Relaxed crystal structures

HfGa7Sb8 (F-43m), relaxed in r2SCAN+rVV10:
{"group": "F-43m", "cell": {"a": 12.354}, "sites": [["Ga", "4a", 0, 0, 0], ["Ga", "24g", -0.0017, 0.25, 0.25], ["Hf", "4b", 0.5, 0.5, 0.5], ["Sb", "16e", 0.371, 0.371, 0.371], ["Sb", "16e", 0.8755, 0.8755, 0.8755]]}

NbGaSb (P4/nmm), relaxed in r2SCAN+rVV10:
{"group": "P4/nmm", "origin": 2, "cell": {"a": 3.705, "c": 8.351}, "sites": [["Ga", "2a", 0.75, 0.25, 0], ["Nb", "2c", 0.25, 0.25, 0.2544], ["Sb", "2c", 0.25, 0.25, 0.6179]]}

TiNb8Ga8Sb7 (P4mm), relaxed in r2SCAN+rVV10:
{"group": "P4mm", "cell": {"a": 7.374, "c": 8.377}, "sites": [["Ti", "1a", 0, 0, 0.6018], ["Sb", "1b", 0.5, 0.5, 0.6218], ["Sb", "2c", 0.5, 0, 0.6172], ["Sb", "4d", 0.2438, 0.2438, 0.3857], ["Nb", "1a", 0, 0, 0.2478], ["Nb", "1b", 0.5, 0.5, 0.2598], ["Nb", "2c", 0.5, 0, 0.254], ["Nb", "4d", 0.249, 0.249, 0.7465], ["Ga", "4e", 0.2507, 0, -0.0039], ["Ga", "4f", 0.2514, 0.5, 0.0012]]}

NbGa7Sb8 (F-43m), relaxed in r2SCAN:
{"group": "F-43m", "cell": {"a": 12.361}, "sites": [["Ga", "4a", 0, 0, 0], ["Ga", "24g", -0.0004, 0.25, 0.25], ["Nb", "4b", 0.5, 0.5, 0.5], ["Sb", "16e", 0.3723, 0.3723, 0.3723], ["Sb", "16e", 0.8751, 0.8751, 0.8751]]}

TiGa23Al8Sb32 (Cmm2), relaxed in r2SCAN+rVV10:
{"group": "Cmm2", "cell": {"a": 17.314, "b": 17.314, "c": 12.277}, "sites": [["Ti", "2a", 0, 0, 0.0001], ["Ga", "2a", 0, 0, 0.5002], ["Ga", "2b", 0, 0.5, 0.0004], ["Ga", "2b", 0, 0.5, 0.5003], ["Ga", "4d", 0.2508, 0, 0.0004], ["Ga", "4d", 0.2505, 0, 0.5], ["Al", "4e", 0, 0.2498, -0.0003], ["Al", "4e", 0, 0.2502, 0.4998], ["Al", "4c", 0.25, 0.25, -0.0007], ["Al", "4c", 0.25, 0.25, 0.4994], ["Ga", "8f", 0.1258, 0.1253, 0.2522], ["Ga", "8f", 0.126, 0.1247, 0.7477], ["Ga", "8f", 0.375, 0.1243, 0.2494], ["Ga", "8f", 0.3751, 0.1246, 0.7503], ["Sb", "4e", 0, 0.1263, 0.1298], ["Sb", "4e", 0, 0.1245, 0.6249], ["Sb", "4e", 0, 0.3756, 0.1249], ["Sb", "4e", 0, 0.3757, 0.6255], ["Sb", "8f", 0.2498, 0.1246, 0.1253], ["Sb", "8f", 0.2509, 0.1247, 0.6242], ["Sb", "4d", 0.1253, 0, 0.3761], ["Sb", "4d", 0.1274, 0, 0.8718], ["Sb", "4d", 0.3752, 0, 0.3751], ["Sb", "4d", 0.3754, 0, 0.8756], ["Sb", "8f", 0.1253, 0.2508, 0.3745], ["Sb", "8f", 0.125, 0.2496, 0.8734]]}

ZrNiGa23Al8Sb32 (Cm), relaxed in r2SCAN+rVV10:
{"group": "Im", "cell": {"a": 17.282, "b": 8.676, "c": 24.636, "beta": 89.99}, "sites": [["Zr", "2a", -0.0216, 0, 0.0043], ["Ni", "2a", 0.9022, 0, 0.9169], ["Ga", "2a", 0.0001, 0, 0.2507], ["Ga", "2a", 0.0006, 0, 0.5001], ["Ga", "2a", 0.0031, 0, 0.747], ["Ga", "2a", 0.5068, 0, 0.0016], ["Ga", "2a", 0.5028, 0, 0.2468], ["Ga", "2a", 0.4967, 0, 0.4998], ["Ga", "2a", 0.5017, 0, 0.7522], ["Al", "2a", 0.2528, 0, 0], ["Al", "2a", 0.248, 0, 0.247], ["Al", "2a", 0.2498, 0, 0.5005], ["Al", "2a", 0.2468, 0, 0.7546], ["Al", "2a", 0.7799, 0, 0.9898], ["Al", "2a", 0.7511, 0, 0.2504], ["Al", "2a", 0.7494, 0, 0.4998], ["Al", "2a", 0.7478, 0, 0.7491], ["Ga", "4b", 0.124, 0.2497, 0.1237], ["Ga", "4b", 0.1233, 0.2484, 0.3754], ["Ga", "4b", 0.1274, 0.2573, 0.6213], ["Ga", "4b", 0.1244, 0.2526, 0.8749], ["Ga", "4b", 0.8728, 0.2657, 0.133], ["Ga", "4b", 0.8759, 0.25, 0.3757], ["Ga", "4b", 0.8761, 0.2501, 0.6243], ["Ga", "4b", 0.8728, 0.2575, 0.8705], ["Sb", "2a", 0.1257, 0, 0.061], ["Sb", "2a", 0.125, 0, 0.3126], ["Sb", "2a", 0.1249, 0, 0.5628], ["Sb", "2a", 0.1212, 0, 0.8152], ["Sb", "2a", 0.3793, 0, 0.0622], ["Sb", "2a", 0.3762, 0, 0.3065], ["Sb", "2a", 0.3741, 0, 0.5643], ["Sb", "2a", 0.3759, 0, 0.8138], ["Sb", "2a", 0.6401, 0, 0.0554], ["Sb", "2a", 0.6247, 0, 0.312], ["Sb", "2a", 0.6227, 0, 0.5618], ["Sb", "2a", 0.6254, 0, 0.8146], ["Sb", "2a", 0.8623, 0, 0.0821], ["Sb", "2a", 0.8761, 0, 0.3135], ["Sb", "2a", 0.8755, 0, 0.5623], ["Sb", "2a", 0.8766, 0, 0.8086], ["Sb", "4b", 0.0019, 0.2519, 0.1896], ["Sb", "4b", -0.0001, 0.2508, 0.4387], ["Sb", "4b", 0.0029, 0.2511, 0.6849], ["Sb", "4b", -0.0029, 0.2533, 0.9348], ["Sb", "4b", 0.2495, 0.2515, 0.1856], ["Sb", "4b", 0.2509, 0.2428, 0.4349], ["Sb", "4b", 0.2454, 0.2445, 0.6908], ["Sb", "4b", 0.2497, 0.25, 0.9372]]}

HfGa23Al8Sb32 (Imm2), relaxed in r2SCAN+rVV10:
{"group": "Imm2", "cell": {"a": 8.667, "b": 17.332, "c": 24.604}, "sites": [["Hf", "2a", 0, 0, 0.0002], ["Ga", "2a", 0, 0, 0.2498], ["Ga", "2a", 0, 0, 0.4994], ["Ga", "2a", 0, 0, 0.7488], ["Ga", "2b", 0, 0.5, 0.2481], ["Ga", "2b", 0, 0.5, 0.5002], ["Ga", "2b", 0, 0.5, 0.7501], ["Ga", "2b", 0, 0.5, 0.9993], ["Ga", "8e", 0.2466, 0.3745, 0.3723], ["Ga", "8e", 0.2461, 0.3745, 0.6261], ["Ga", "8e", 0.2498, 0.1244, 0.3745], ["Ga", "8e", 0.2497, 0.1246, 0.6239], ["Al", "4d", 0, 0.2484, 0.2479], ["Al", "4d", 0, 0.2493, 0.7504], ["Al", "4d", 0, 0.2501, 0.4988], ["Al", "4d", 0, 0.2512, 0.9985], ["Sb", "4c", 0.2496, 0, 0.6864], ["Sb", "4c", 0.2498, 0, 0.4372], ["Sb", "4c", 0.2506, 0, 0.1878], ["Sb", "4c", 0.2591, 0, 0.9338], ["Sb", "4d", 0, 0.1236, 0.8119], ["Sb", "4d", 0, 0.1244, 0.3121], ["Sb", "4d", 0, 0.1247, 0.5616], ["Sb", "4d", 0, 0.1305, 0.0658], ["Sb", "4d", 0, 0.3742, 0.3092], ["Sb", "4d", 0, 0.3752, 0.562], ["Sb", "4d", 0, 0.3755, 0.8124], ["Sb", "4d", 0, 0.3759, 0.0617], ["Sb", "8e", 0.2474, 0.2491, 0.6869], ["Sb", "8e", 0.2496, 0.2504, 0.4358]]}

Co2GaSb (C2/m), relaxed in r2SCAN:
{"group": "C2/m", "cell": {"a": 12.117, "b": 3.821, "c": 5.113, "beta": 96}, "sites": [["Co", "2a", 0, 0, 0], ["Co", "2c", 0, 0, 0.5], ["Co", "4i", 0.1874, 0, 0.301], ["Sb", "4i", 0.1809, 0, 0.7923], ["Ga", "4i", 0.4422, 0, 0.7339]]}

Ni2GaSb (Cmcm), relaxed in r2SCAN:
{"group": "Cmcm", "cell": {"a": 3.897, "b": 12.203, "c": 5.197}, "sites": [["Ni", "4a", 0, 0, 0], ["Ni", "4c", 0, 0.177, 0.25], ["Ga", "4c", 0, 0.5524, 0.25], ["Sb", "4c", 0, 0.8133, 0.25]]}

CoNi23Ga12Sb12 (C2/m), relaxed in r2SCAN+rVV10:
{"group": "C2/m", "cell": {"a": 12.152, "b": 11.644, "c": 10.357, "beta": 89.9}, "sites": [["Co", "2a", 0, 0, 0], ["Ni", "2c", 0, 0, 0.5], ["Ni", "4i", 0.0004, 0, 0.2509], ["Ni", "4g", 0, 0.3344, 0], ["Ni", "4h", 0, 0.3336, 0.5], ["Ni", "8j", 0.0001, 0.333, 0.2498], ["Ni", "4i", 0.1767, 0, 0.1258], ["Ni", "4i", 0.1773, 0, 0.6254], ["Ni", "8j", 0.1775, 0.3333, 0.125], ["Ni", "8j", 0.1772, 0.333, 0.6248], ["Ga", "4i", 0.5533, 0, 0.1257], ["Ga", "4i", 0.5527, 0, 0.6252], ["Ga", "8j", 0.5515, 0.3336, 0.1233], ["Ga", "8j", 0.5524, 0.3332, 0.6247], ["Sb", "4i", 0.8152, 0, 0.1232], ["Sb", "4i", 0.8131, 0, 0.6246], ["Sb", "8j", 0.8136, 0.3337, 0.1253], ["Sb", "8j", 0.8136, 0.3336, 0.6252]]}

Co2Ni5Ga4Sb4 (R-3m), relaxed in r2SCAN:
{"group": "R-3m", "cell": {"a": 3.982, "c": 49.574}, "sites": [["Ga", "6c", 0, 0, 0.3466], ["Co", "6c", 0, 0, 0.2973], ["Ga", "6c", 0, 0, 0.0441], ["Ni", "6c", 0, 0, 0.3972], ["Sb", "6c", 0, 0, 0.2444], ["Ni", "6c", 0, 0, 0.4489], ["Sb", "6c", 0, 0, 0.1414], ["Ni", "3b", 0, 0, 0.5]]}

Co2Ni5Ga4Sb4 (R-3m), relaxed in r2SCAN+rVV10:
{"group": "R-3m", "cell": {"a": 3.968, "c": 49.374}, "sites": [["Ga", "6c", 0, 0, 0.3466], ["Co", "6c", 0, 0, 0.2973], ["Ga", "6c", 0, 0, 0.0442], ["Ni", "6c", 0, 0, 0.3972], ["Sb", "6c", 0, 0, 0.2443], ["Ni", "6c", 0, 0, 0.449], ["Sb", "6c", 0, 0, 0.1414], ["Ni", "3b", 0, 0, 0.5]]}

Co2Ni5Ga4Sb4 (C2/m), relaxed in r2SCAN+rVV10:
{"group": "C2/m", "cell": {"a": 11.95, "b": 3.822, "c": 10.35, "beta": 101.94}, "sites": [["Co", "4i", -0.0363, 0, 0.2388], ["Ni", "2c", 0, 0, 0.5], ["Ni", "4i", 0.1056, 0, 0.0338], ["Ni", "4i", 0.1982, 0, 0.6313], ["Sb", "4i", 0.1649, 0, 0.375], ["Sb", "4i", 0.2505, 0, 0.8776], ["Ga", "4i", 0.4275, 0, 0.3672], ["Ga", "4i", 0.504, 0, 0.8776]]}

Co2Ni5Ga4Sb4 (R3m), relaxed in r2SCAN+rVV10:
{"group": "R3m", "cell": {"a": 3.967, "c": 49.333}, "sites": [["Ga", "3a", 0, 0, 0.3468], ["Co", "3a", 0, 0, 0.7018], ["Ga", "3a", 0, 0, 0.0439], ["Ni", "3a", 0, 0, 0.3968], ["Sb", "3a", 0, 0, 0.7552], ["Ni", "3a", 0, 0, 0.4482], ["Sb", "3a", 0, 0, 0.1409], ["Ni", "3a", 0, 0, 0.4994], ["Ga", "3a", 0, 0, 0.6526], ["Ni", "3a", 0, 0, 0.2979], ["Ga", "3a", 0, 0, 0.9522], ["Co", "3a", 0, 0, 0.6025], ["Sb", "3a", 0, 0, 0.2437], ["Ni", "3a", 0, 0, 0.5506], ["Sb", "3a", 0, 0, 0.8579]]}
